Relaxed structures from a DFT study of a neutral Si atom on Ga's site in clean GaAs(001)-β2(2×4)

They can include metastable forms and reference structures, such as a clean host or a free molecule. Learned potentials proposed many of the starting structures, and made any amorphous part.

A slab (As88Ga75H24Si, net moment 1 μB), relaxed in r2SCAN+rVV10 with the first 56 atoms held:
188
Lattice="15.9741 0 0 0 15.9741 0 0 0 27.5" pbc="T T F"
H 0.833 0 6
H 3.16 0 6
H 7.154 0 6
H 8.82 0 6
H 11.147 0 6
H 15.141 0 6
H 3.16 3.994 6
H 4.827 3.994 6
H 7.154 3.994 6
H 11.147 3.994 6
H 12.814 3.994 6
H 15.141 3.994 6
H 0.833 7.987 6
H 3.16 7.987 6
H 7.154 7.987 6
H 8.82 7.987 6
H 11.147 7.987 6
H 15.141 7.987 6
H 3.16 11.981 6
H 4.827 11.981 6
H 7.154 11.981 6
H 11.147 11.981 6
H 12.814 11.981 6
H 15.141 11.981 6
As 1.997 0 6.994
As 5.99 0 6.994
As 9.984 0 6.994
As 13.977 0 6.994
As 1.997 3.994 6.994
As 5.99 3.994 6.994
As 9.984 3.994 6.994
As 13.977 3.994 6.994
As 1.997 7.987 6.994
As 5.99 7.987 6.994
As 9.984 7.987 6.994
As 13.977 7.987 6.994
As 1.997 11.981 6.994
As 5.99 11.981 6.994
As 9.984 11.981 6.994
As 13.977 11.981 6.994
Ga 1.997 1.997 8.406
Ga 5.99 1.997 8.406
Ga 9.984 1.997 8.406
Ga 13.977 1.997 8.406
Ga 1.997 5.99 8.406
Ga 5.99 5.99 8.406
Ga 9.984 5.99 8.406
Ga 13.977 5.99 8.406
Ga 1.997 9.984 8.406
Ga 5.99 9.984 8.406
Ga 9.984 9.984 8.406
Ga 13.977 9.984 8.406
Ga 1.997 13.977 8.406
Ga 5.99 13.977 8.406
Ga 9.984 13.977 8.406
Ga 13.977 13.977 8.406
As 12 1.949 9.822
As 0.019 2.018 9.82
As 4.008 1.954 9.826
As 8.014 2.022 9.828
As 0.02 5.963 9.81
As 4.014 6.029 9.803
As 8.011 5.966 9.816
As 11.993 6.041 9.818
As 4.008 9.946 9.827
As 12 9.941 9.818
As 0.019 10.011 9.822
As 8.013 10.015 9.824
As 8.011 13.943 9.818
As 0.02 13.955 9.811
As 4.016 14.024 9.806
As 11.993 14.017 9.822
Ga 0.103 3.995 11.238
Ga 4.036 4.005 11.182
Ga 12.041 3.998 11.174
Ga 0.057 7.981 11.216
Ga 8.027 7.989 11.212
Ga 0.106 11.991 11.239
Ga 4.032 12 11.18
Ga 12.054 11.974 11.179
Ga 0.049 15.967 11.227
Ga 8.049 15.959 11.223
Ga 8.099 4.005 11.252
Ga 4.084 7.97 11.269
Ga 12.111 7.995 11.285
Ga 8.085 11.982 11.258
Ga 4.093 15.961 11.284
Ga 12.091 15.968 11.294
As 2.077 4.024 12.638
As 6.051 3.985 12.58
As 10.094 4.032 12.635
As 14.044 4.003 12.581
As 2.061 7.956 12.65
As 2.078 12.022 12.643
As 6.046 11.991 12.589
As 14.045 12.015 12.591
As 6.074 7.972 12.67
As 10.051 7.999 12.678
As 14.081 7.962 12.7
As 10.091 11.974 12.679
As 2.06 15.944 12.654
As 10.051 15.929 12.658
As 6.085 15.97 12.682
As 14.071 15.956 12.706
Ga 2.1 2.013 13.999
Ga 6.071 2.029 14.048
Ga 10.033 2.013 14.007
Ga 14.05 2.044 14.033
Ga 6.061 5.94 14.032
Ga 2.109 10.004 13.987
Ga 6.078 10.012 14.009
Si 10.045 9.997 14.001
Ga 14.052 10.036 13.995
Ga 14.062 5.924 14.088
Ga 2.008 5.97 14.124
Ga 6.068 13.947 14.056
Ga 14.043 13.937 14.118
Ga 2.006 13.968 14.14
Ga 10.126 5.96 14.153
Ga 10.129 13.969 14.184
As 11.973 10.032 15.348
As 0.12 2.048 15.371
As 4.071 2.044 15.437
As 8.065 2.037 15.442
As 12.014 2.028 15.376
As 4.066 5.936 15.446
As 8.06 5.91 15.443
As 0.116 10.041 15.357
As 4.091 10.044 15.432
As 8.116 10.048 15.4
As 4.067 13.931 15.46
As 8.063 13.92 15.473
As 0.011 5.949 15.597
As 12.133 5.94 15.589
As 0.006 13.951 15.609
As 12.126 13.964 15.635
Ga 4.061 7.993 16.732
Ga 8.107 7.97 16.714
Ga 4.063 0.006 16.766
Ga 15.805 0.132 16.837
Ga 12.258 8.077 16.804
Ga 15.813 8.108 16.8
Ga 8.108 15.971 16.787
Ga 12.237 0.147 16.895
Ga 12.203 3.86 16.987
Ga 15.899 3.871 16.989
Ga 4.125 3.987 16.954
Ga 8.021 3.97 16.966
Ga 12.112 11.876 17.018
Ga 15.892 11.865 16.978
Ga 4.135 11.985 16.968
Ga 8.074 12.007 17.014
As 6.089 8.019 18.042
As 1.966 0.014 18.095
As 6.077 0.01 18.087
As 1.968 8.011 18.077
As 10.163 7.978 18.087
As 10.147 15.929 18.156
As 14.054 0.718 18.446
As 2.087 3.98 18.391
As 10.058 3.965 18.398
As 14.027 8.691 18.374
As 14.017 11.212 18.442
As 2.08 11.979 18.387
As 14.053 3.244 18.498
As 6.068 3.985 18.495
As 6.087 11.988 18.5
As 10.049 12.016 18.467
Ga 2.674 6.135 19.418
Ga 9.476 6.104 19.435
Ga 2.691 9.855 19.449
Ga 9.477 9.856 19.423
Ga 9.442 1.833 19.469
Ga 2.685 1.852 19.472
Ga 2.64 14.124 19.471
Ga 6.093 6.21 19.684
Ga 6.095 9.784 19.724
Ga 6.072 1.782 19.758
Ga 6.131 14.208 19.753
Ga 9.939 14.158 19.885
As 4.148 6.731 21.194
As 8.021 6.725 21.216
As 4.148 9.237 21.225
As 8.039 9.231 21.22
As 4.124 14.705 21.232
As 4.122 1.24 21.263
As 7.997 1.279 21.282
As 7.996 14.753 21.296

A slab (As88Ga75H24Si, net moment 1 μB), relaxed in r2SCAN+rVV10 with the first 56 atoms held:
188
Lattice="15.9741 0 0 0 15.9741 0 0 0 27.5" pbc="T T F"
H 0.833 0 6
H 3.16 0 6
H 7.154 0 6
H 8.82 0 6
H 11.147 0 6
H 15.141 0 6
H 3.16 3.994 6
H 4.827 3.994 6
H 7.154 3.994 6
H 11.147 3.994 6
H 12.814 3.994 6
H 15.141 3.994 6
H 0.833 7.987 6
H 3.16 7.987 6
H 7.154 7.987 6
H 8.82 7.987 6
H 11.147 7.987 6
H 15.141 7.987 6
H 3.16 11.981 6
H 4.827 11.981 6
H 7.154 11.981 6
H 11.147 11.981 6
H 12.814 11.981 6
H 15.141 11.981 6
As 1.997 0 6.994
As 5.99 0 6.994
As 9.984 0 6.994
As 13.977 0 6.994
As 1.997 3.994 6.994
As 5.99 3.994 6.994
As 9.984 3.994 6.994
As 13.977 3.994 6.994
As 1.997 7.987 6.994
As 5.99 7.987 6.994
As 9.984 7.987 6.994
As 13.977 7.987 6.994
As 1.997 11.981 6.994
As 5.99 11.981 6.994
As 9.984 11.981 6.994
As 13.977 11.981 6.994
Ga 1.997 1.997 8.406
Ga 5.99 1.997 8.406
Ga 9.984 1.997 8.406
Ga 13.977 1.997 8.406
Ga 1.997 5.99 8.406
Ga 5.99 5.99 8.406
Ga 9.984 5.99 8.406
Ga 13.977 5.99 8.406
Ga 1.997 9.984 8.406
Ga 5.99 9.984 8.406
Ga 9.984 9.984 8.406
Ga 13.977 9.984 8.406
Ga 1.997 13.977 8.406
Ga 5.99 13.977 8.406
Ga 9.984 13.977 8.406
Ga 13.977 13.977 8.406
As 0.019 2.024 9.82
As 4.008 1.958 9.826
As 8.015 2.028 9.829
As 12 1.954 9.822
As 0.02 5.962 9.811
As 4.015 6.029 9.806
As 8.012 5.967 9.819
As 11.993 6.041 9.82
As 4.008 9.94 9.827
As 12.001 9.936 9.818
As 0.019 10.005 9.822
As 8.013 10.009 9.824
As 8.011 13.943 9.815
As 0.02 13.955 9.81
As 4.015 14.022 9.804
As 11.994 14.018 9.82
Ga 0.101 3.999 11.246
Ga 4.038 4.008 11.188
Ga 12.039 4.001 11.181
Ga 0.056 7.975 11.222
Ga 8.03 7.986 11.221
Ga 0.108 11.986 11.232
Ga 4.03 11.997 11.173
Ga 12.057 11.972 11.172
Ga 0.05 15.972 11.221
Ga 8.046 15.961 11.215
Ga 8.102 4.008 11.26
Ga 4.087 7.968 11.277
Ga 12.109 7.993 11.292
Ga 8.082 11.979 11.25
Ga 4.089 15.963 11.276
Ga 12.093 15.971 11.288
As 2.077 4.028 12.643
As 6.053 3.99 12.589
As 10.095 4.039 12.647
As 14.041 4.013 12.59
As 2.078 12.017 12.638
As 6.044 11.985 12.579
As 14.049 12.004 12.582
As 2.059 15.95 12.648
As 10.05 15.936 12.646
As 6.082 0 12.67
As 2.061 7.95 12.655
As 6.078 7.968 12.682
As 10.051 7.995 12.692
As 14.079 7.953 12.707
As 10.091 11.968 12.667
As 14.073 15.965 12.698
Ga 2.101 2.016 14
Ga 6.07 2.027 14.046
Ga 10.033 2.012 14.007
Ga 14.05 2.051 14.033
Ga 2.107 10 13.986
Ga 6.077 10.014 14.012
Si 10.046 10.001 14.002
Ga 14.052 10.028 13.994
Ga 6.058 13.947 14.029
Ga 6.071 5.939 14.057
Ga 14.045 5.925 14.119
Ga 2.007 5.968 14.142
Ga 14.06 13.935 14.087
Ga 2.007 13.968 14.122
Ga 10.133 5.96 14.187
Ga 10.124 13.969 14.15
As 11.973 10.016 15.347
As 12.014 2.043 15.378
As 0.121 2.053 15.372
As 4.073 2.056 15.439
As 8.063 2.066 15.439
As 0.115 10.034 15.356
As 4.089 10.03 15.429
As 8.116 10.013 15.405
As 4.064 13.931 15.443
As 8.058 13.92 15.44
As 4.068 5.934 15.462
As 8.065 5.905 15.474
As 0.007 5.948 15.612
As 12.129 5.943 15.637
As 0.01 13.95 15.595
As 12.131 13.959 15.588
Ga 4.061 0.009 16.742
Ga 8.086 0.01 16.727
Ga 12.297 0.125 16.832
Ga 15.813 0.128 16.823
Ga 8.132 7.947 16.779
Ga 4.064 7.988 16.754
Ga 15.806 8.11 16.813
Ga 12.202 8.094 16.866
Ga 4.123 11.979 16.942
Ga 8.044 11.987 16.949
Ga 12.15 3.843 17.043
Ga 15.895 3.866 17.004
Ga 4.136 3.99 16.98
Ga 8.053 3.979 17.021
Ga 12.16 11.888 16.963
Ga 15.895 11.867 16.963
As 1.971 0.019 18.087
As 6.077 0.015 18.065
As 10.168 0 18.078
As 1.963 8.001 18.084
As 6.089 8.011 18.063
As 10.145 7.93 18.166
As 14.059 0.697 18.436
As 2.087 3.988 18.402
As 14.024 8.709 18.385
As 14.02 11.231 18.436
As 2.08 11.967 18.376
As 10.053 11.962 18.402
As 14.05 3.222 18.505
As 6.08 4.002 18.522
As 10.052 4.017 18.459
As 6.077 11.966 18.469
Ga 9.479 1.865 19.431
Ga 2.669 14.114 19.422
Ga 9.476 14.116 19.432
Ga 2.691 1.859 19.469
Ga 2.647 6.139 19.465
Ga 2.686 9.843 19.453
Ga 9.444 9.821 19.462
Ga 6.087 1.787 19.74
Ga 6.141 6.229 19.74
Ga 6.082 9.775 19.741
Ga 6.086 14.183 19.694
Ga 9.946 6.144 19.894
As 4.143 1.224 21.245
As 8.036 1.236 21.227
As 4.137 6.739 21.215
As 4.129 9.245 21.242
As 4.137 14.689 21.21
As 8.019 14.704 21.221
As 7.996 6.771 21.29
As 8 9.271 21.274

A slab (As88Ga75H24Si, net moment 1 μB), relaxed in r2SCAN+rVV10 with the first 56 atoms held:
188
Lattice="15.9741 0 0 0 15.9741 0 0 0 27.5" pbc="T T F"
H 0.833 0 6
H 3.16 0 6
H 7.154 0 6
H 8.82 0 6
H 11.147 0 6
H 15.141 0 6
H 3.16 3.994 6
H 4.827 3.994 6
H 7.154 3.994 6
H 11.147 3.994 6
H 12.814 3.994 6
H 15.141 3.994 6
H 0.833 7.987 6
H 3.16 7.987 6
H 7.154 7.987 6
H 8.82 7.987 6
H 11.147 7.987 6
H 15.141 7.987 6
H 3.16 11.981 6
H 4.827 11.981 6
H 7.154 11.981 6
H 11.147 11.981 6
H 12.814 11.981 6
H 15.141 11.981 6
As 1.997 0 6.994
As 5.99 0 6.994
As 9.984 0 6.994
As 13.977 0 6.994
As 1.997 3.994 6.994
As 5.99 3.994 6.994
As 9.984 3.994 6.994
As 13.977 3.994 6.994
As 1.997 7.987 6.994
As 5.99 7.987 6.994
As 9.984 7.987 6.994
As 13.977 7.987 6.994
As 1.997 11.981 6.994
As 5.99 11.981 6.994
As 9.984 11.981 6.994
As 13.977 11.981 6.994
Ga 1.997 1.997 8.406
Ga 5.99 1.997 8.406
Ga 9.984 1.997 8.406
Ga 13.977 1.997 8.406
Ga 1.997 5.99 8.406
Ga 5.99 5.99 8.406
Ga 9.984 5.99 8.406
Ga 13.977 5.99 8.406
Ga 1.997 9.984 8.406
Ga 5.99 9.984 8.406
Ga 9.984 9.984 8.406
Ga 13.977 9.984 8.406
Ga 1.997 13.977 8.406
Ga 5.99 13.977 8.406
Ga 9.984 13.977 8.406
Ga 13.977 13.977 8.406
As 0.013 2.029 9.832
As 4.008 1.952 9.827
As 8.013 2.02 9.828
As 12.008 1.957 9.832
As 0.02 5.966 9.809
As 4.015 6.031 9.808
As 8.004 5.959 9.808
As 12 6.036 9.809
As 4.008 9.944 9.827
As 12.005 9.936 9.828
As 0.016 10.006 9.829
As 8.013 10.013 9.828
As 8.004 13.946 9.807
As 0.02 13.953 9.81
As 4.015 14.018 9.807
As 11.999 14.023 9.81
Ga 0.117 4.014 11.248
Ga 4.044 4.004 11.179
Ga 8.094 4.004 11.247
Ga 12.021 4.013 11.178
Ga 0.071 7.97 11.222
Ga 8.039 7.973 11.21
Ga 0.103 11.989 11.244
Ga 4.038 11.995 11.186
Ga 12.036 11.988 11.175
Ga 0.053 15.967 11.225
Ga 8.047 15.955 11.217
Ga 4.101 7.974 11.276
Ga 12.073 7.971 11.288
Ga 8.1 11.995 11.253
Ga 4.094 15.957 11.283
Ga 12.09 15.966 11.29
As 2.086 4.016 12.645
As 6.052 3.988 12.588
As 10.084 4.015 12.642
As 14.04 4.049 12.626
As 2.077 12.016 12.644
As 6.052 11.979 12.586
As 10.092 12.016 12.641
As 14.04 11.993 12.582
As 14.072 7.945 12.723
As 2.07 7.962 12.654
As 6.085 7.983 12.684
As 10.04 7.961 12.652
As 2.061 15.937 12.655
As 10.049 15.936 12.653
As 6.085 15.967 12.681
As 14.074 15.961 12.696
Ga 2.105 2.001 14.003
Ga 6.065 2.026 14.045
Ga 10.027 2.001 13.999
Ga 14.057 2.034 14.049
Ga 6.065 5.947 14.04
Ga 2.105 10.006 14
Ga 6.064 10.02 14.044
Ga 10.026 10.006 13.996
Ga 14.052 10.047 14.048
Ga 6.065 13.935 14.044
Ga 2.011 5.971 14.11
Ga 10.123 5.971 14.105
Si 14.058 5.952 14.081
Ga 14.055 13.924 14.096
Ga 2.007 13.959 14.141
Ga 10.126 13.958 14.138
As 0.124 2.032 15.376
As 4.072 2.044 15.446
As 12.012 2.022 15.37
As 8.061 2.054 15.442
As 0.123 10.042 15.374
As 4.07 10.034 15.446
As 8.061 10.045 15.441
As 12.008 10.036 15.37
As 4.058 5.93 15.459
As 8.076 5.918 15.454
As 4.069 13.92 15.458
As 8.065 13.908 15.454
As 15.932 5.948 15.57
As 12.177 5.963 15.562
As 0.005 13.936 15.608
As 12.129 13.947 15.604
Ga 4.052 7.985 16.75
Ga 8.079 7.984 16.731
Ga 8.076 15.97 16.739
Ga 12.293 0.11 16.843
Ga 15.816 0.109 16.839
Ga 12.311 8.13 16.83
Ga 15.799 8.127 16.828
Ga 4.054 15.97 16.757
Ga 12.23 3.843 16.981
Ga 15.889 3.842 17.002
Ga 4.115 3.98 16.975
Ga 8.028 3.982 16.98
Ga 12.208 11.865 16.988
Ga 15.908 11.864 17.002
Ga 4.118 11.976 16.971
Ga 8.025 11.976 16.978
As 1.972 0.008 18.104
As 6.071 0.002 18.084
As 10.155 0.004 18.087
As 1.961 7.978 18.086
As 6.072 7.987 18.075
As 10.168 7.973 18.068
As 14.053 0.691 18.444
As 2.077 3.981 18.404
As 10.076 3.983 18.397
As 14.054 8.704 18.449
As 2.085 11.967 18.411
As 10.066 11.967 18.408
As 14.051 3.21 18.512
As 6.072 3.98 18.51
As 14.052 11.225 18.498
As 6.071 11.972 18.508
Ga 9.436 1.849 19.45
Ga 2.741 1.851 19.444
Ga 9.454 6.122 19.433
Ga 2.723 9.831 19.43
Ga 9.455 9.826 19.439
Ga 9.451 14.115 19.442
Ga 2.677 6.125 19.453
Ga 2.68 14.117 19.458
Ga 6.072 6.197 19.726
Ga 6.078 9.765 19.743
Ga 6.074 14.185 19.736
Ga 6.076 1.773 19.758
As 4.136 6.729 21.242
As 8.016 6.725 21.239
As 8.024 9.224 21.245
As 4.14 1.236 21.274
As 8.019 1.239 21.267
As 4.136 9.227 21.251
As 4.137 14.71 21.253
As 8.015 14.712 21.252

A slab (As88Ga75H24Si, net moment 1 μB), relaxed in r2SCAN+rVV10 with the first 56 atoms held:
188
Lattice="15.9741 0 0 0 15.9741 0 0 0 27.5" pbc="T T F"
H 0.833 0 6
H 3.16 0 6
H 7.154 0 6
H 8.82 0 6
H 11.147 0 6
H 15.141 0 6
H 3.16 3.994 6
H 4.827 3.994 6
H 7.154 3.994 6
H 11.147 3.994 6
H 12.814 3.994 6
H 15.141 3.994 6
H 0.833 7.987 6
H 3.16 7.987 6
H 7.154 7.987 6
H 8.82 7.987 6
H 11.147 7.987 6
H 15.141 7.987 6
H 3.16 11.981 6
H 4.827 11.981 6
H 7.154 11.981 6
H 11.147 11.981 6
H 12.814 11.981 6
H 15.141 11.981 6
As 1.997 0 6.994
As 5.99 0 6.994
As 9.984 0 6.994
As 13.977 0 6.994
As 1.997 3.994 6.994
As 5.99 3.994 6.994
As 9.984 3.994 6.994
As 13.977 3.994 6.994
As 1.997 7.987 6.994
As 5.99 7.987 6.994
As 9.984 7.987 6.994
As 13.977 7.987 6.994
As 1.997 11.981 6.994
As 5.99 11.981 6.994
As 9.984 11.981 6.994
As 13.977 11.981 6.994
Ga 1.997 1.997 8.406
Ga 5.99 1.997 8.406
Ga 9.984 1.997 8.406
Ga 13.977 1.997 8.406
Ga 1.997 5.99 8.406
Ga 5.99 5.99 8.406
Ga 9.984 5.99 8.406
Ga 13.977 5.99 8.406
Ga 1.997 9.984 8.406
Ga 5.99 9.984 8.406
Ga 9.984 9.984 8.406
Ga 13.977 9.984 8.406
Ga 1.997 13.977 8.406
Ga 5.99 13.977 8.406
Ga 9.984 13.977 8.406
Ga 13.977 13.977 8.406
As 12.002 1.949 9.823
As 0.018 2.019 9.822
As 4.007 1.954 9.826
As 8.014 2.022 9.828
As 0.014 5.968 9.818
As 4.014 6.03 9.804
As 8.005 5.956 9.804
As 12.005 6.039 9.818
As 4.007 9.946 9.827
As 12.001 9.942 9.818
As 0.019 10.011 9.818
As 8.014 10.013 9.828
As 0.013 13.946 9.821
As 8.005 13.95 9.807
As 4.014 14.023 9.807
As 12.007 14.017 9.821
Ga 0.104 3.997 11.243
Ga 4.039 4.006 11.182
Ga 12.036 3.997 11.175
Ga 0.074 7.995 11.218
Ga 8.039 7.969 11.204
Ga 0.126 11.974 11.246
Ga 4.043 12 11.184
Ga 8.092 11.998 11.25
Ga 12.02 11.975 11.179
Ga 0.055 15.966 11.231
Ga 8.043 15.959 11.219
Ga 8.099 4.004 11.25
Ga 4.099 7.972 11.27
Ga 12.067 7.996 11.284
Ga 4.09 15.961 11.285
Ga 12.089 15.967 11.295
As 2.078 4.019 12.638
As 6.053 3.987 12.58
As 10.092 4.021 12.638
As 14.04 4.019 12.582
As 2.068 7.946 12.648
As 10.039 7.947 12.648
As 6.052 11.986 12.59
As 10.086 12.027 12.644
As 14.046 11.963 12.622
As 6.085 7.981 12.671
As 14.07 8.007 12.717
As 2.085 12.029 12.651
As 2.06 15.941 12.66
As 10.048 15.944 12.655
As 14.073 15.941 12.705
As 6.082 15.97 12.681
Ga 2.104 2.012 14.005
Ga 6.055 2.03 14.046
Ga 10.028 2.012 14.001
Ga 14.058 2.044 14.034
Ga 6.063 5.947 14.027
Ga 2.098 9.997 13.967
Ga 6.057 10.015 14.034
Ga 10.034 10.001 13.964
Si 14.059 10.026 14.007
Ga 14.052 5.927 14.12
Ga 2.014 5.961 14.128
Ga 10.118 5.963 14.128
Ga 6.053 13.944 14.053
Ga 14.071 13.933 14.147
Ga 10.119 13.971 14.145
Ga 2.009 13.971 14.16
As 0.066 10.037 15.332
As 12.069 10.018 15.326
As 0.121 2.042 15.373
As 4.067 2.027 15.447
As 12.013 2.032 15.369
As 8.057 2.053 15.434
As 4.07 5.93 15.445
As 8.061 5.926 15.442
As 4.054 10.047 15.435
As 8.072 10.055 15.428
As 4.065 13.925 15.475
As 8.059 13.922 15.457
As 0.012 5.941 15.597
As 12.117 5.949 15.603
As 0.017 13.954 15.643
As 12.124 13.958 15.615
Ga 4.05 7.991 16.722
Ga 8.07 7.994 16.716
Ga 8.068 0.006 16.752
Ga 12.315 8.086 16.827
Ga 15.798 8.085 16.81
Ga 4.025 15.965 16.796
Ga 12.306 0.134 16.854
Ga 15.87 0.15 16.885
Ga 12.212 3.859 16.985
Ga 15.909 3.862 16.993
Ga 4.117 3.978 16.952
Ga 8.008 3.987 16.96
Ga 12.236 11.874 16.984
Ga 15.938 11.864 17.029
Ga 4.083 11.984 16.998
Ga 8 11.986 16.974
As 6.064 0.008 18.085
As 10.163 0.018 18.086
As 1.956 8.001 18.057
As 6.065 8.005 18.055
As 10.165 8.024 18.059
As 1.981 15.932 18.157
As 2.081 3.969 18.389
As 10.055 3.98 18.387
As 14.06 8.685 18.43
As 2.075 12.006 18.427
As 10.062 11.975 18.376
As 14.063 0.72 18.452
As 14.055 3.245 18.5
As 6.066 3.984 18.496
As 14.059 11.205 18.498
As 6.055 11.992 18.509
Ga 2.648 6.124 19.402
Ga 9.482 6.139 19.409
Ga 2.655 9.863 19.406
Ga 2.696 1.835 19.461
Ga 9.456 1.855 19.474
Ga 9.454 9.858 19.451
Ga 9.502 14.124 19.46
Ga 6.065 6.204 19.694
Ga 6.056 9.782 19.722
Ga 6.071 1.78 19.754
Ga 6.019 14.208 19.752
Ga 2.193 14.144 19.87
As 4.11 6.73 21.186
As 8.019 6.729 21.196
As 4.1 9.236 21.199
As 8.004 9.235 21.229
As 8.023 14.703 21.226
As 8.02 1.237 21.262
As 4.143 1.273 21.271
As 4.139 14.748 21.279
